Relaxed crystal structures

K2NaMoF6 (Fm-3m), relaxed in r2SCAN+U:
{"group": "Fm-3m", "cell": {"a": 8.5}, "sites": [["K", "8c", 0.25, 0.25, 0.25], ["Na", "4a", 0, 0, 0], ["Mo", "4b", 0.5, 0.5, 0.5], ["F", "24e", 0.2585, 0, 0]]}

K2AgMoF6 (Fm-3m), relaxed in r2SCAN+U:
{"group": "Fm-3m", "cell": {"a": 8.815}, "sites": [["K", "8c", 0.25, 0.25, 0.25], ["Ag", "4a", 0, 0, 0], ["Mo", "4b", 0.5, 0.5, 0.5], ["F", "24e", 0.2672, 0, 0]]}

K2CuMoF6 (P-3m1), relaxed in r2SCAN+U:
{"group": "P-3m1", "cell": {"a": 5.796, "c": 5.453}, "sites": [["Mo", "1a", 0, 0, 0], ["Cu", "1b", 0, 0, 0.5], ["K", "2d", "1/3", "2/3", 0.7023], ["F", "6i", 0.163, 0.837, 0.2324]]}

K2AuMoF6 (P-3m1), relaxed in r2SCAN+U:
{"group": "P-3m1", "cell": {"a": 5.914, "c": 6.248}, "sites": [["Mo", "1a", 0, 0, 0], ["Au", "1b", 0, 0, 0.5], ["K", "2d", "1/3", "2/3", 0.8427], ["F", "6i", 0.1617, 0.8383, 0.1945]]}

K2CuMoF6 (P21/c), relaxed in r2SCAN+U:
{"group": "P2_1/n", "cell": {"a": 6.202, "b": 6.285, "c": 7.838, "beta": 89.95}, "sites": [["Mo", "2a", 0, 0, 0], ["Cu", "2d", 0, 0, 0.5], ["K", "4e", 0.5043, 0.9606, 0.25], ["F", "4e", 0.0729, 0.0223, 0.2586], ["F", "4e", 0.7369, 0.1954, 0.0347], ["F", "4e", 0.193, 0.2625, 0.9613]]}

K2CuMoF6 (P-3m1), relaxed in r2SCANh:
{"group": "P-3m1", "cell": {"a": 5.851, "c": 5.326}, "sites": [["Mo", "1a", 0, 0, 0], ["Cu", "1b", 0, 0, 0.5], ["K", "2d", "1/3", "2/3", 0.7509], ["F", "6i", 0.1638, 0.8362, 0.2266]]}

KAg2MoF6 (Fm-3m), relaxed in r2SCAN+U:
{"group": "Fm-3m", "cell": {"a": 8.855}, "sites": [["Ag", "8c", 0.25, 0.25, 0.25], ["K", "4a", 0, 0, 0], ["Mo", "4b", 0.5, 0.5, 0.5], ["F", "24e", 0.2702, 0, 0]]}

KAg2MoF6 (R-3), relaxed in r2SCAN+U:
{"group": "R-3", "cell": {"a": 6.213, "c": 14.713}, "sites": [["Mo", "3a", 0, 0, 0], ["K", "3b", 0, 0, 0.5], ["Ag", "6c", 0, 0, 0.2267], ["F", "18f", 0.2685, 0.2724, 0.082]]}

K3MoF6 (P21/c), relaxed in r2SCAN+U:
{"group": "P2_1/n", "cell": {"a": 6.161, "b": 6.448, "c": 8.779, "beta": 90.56}, "sites": [["Mo", "2a", 0, 0, 0], ["K", "2d", 0, 0, 0.5], ["K", "4e", 0.5183, 0.944, 0.2467], ["F", "4e", 0.109, 0.052, 0.2202], ["F", "4e", 0.7289, 0.1765, 0.0477], ["F", "4e", 0.1684, 0.2629, 0.9328]]}

KCu2MoF6 (P312), relaxed in r2SCAN+U:
{"group": "P312", "cell": {"a": 5.685, "c": 5.481}, "sites": [["Mo", "1a", 0, 0, 0], ["Cu", "1b", 0, 0, 0.5], ["K", "1c", "1/3", "2/3", 0], ["Cu", "1f", "2/3", "1/3", 0.5], ["F", "6l", 0.3085, 0.2661, 0.2362]]}
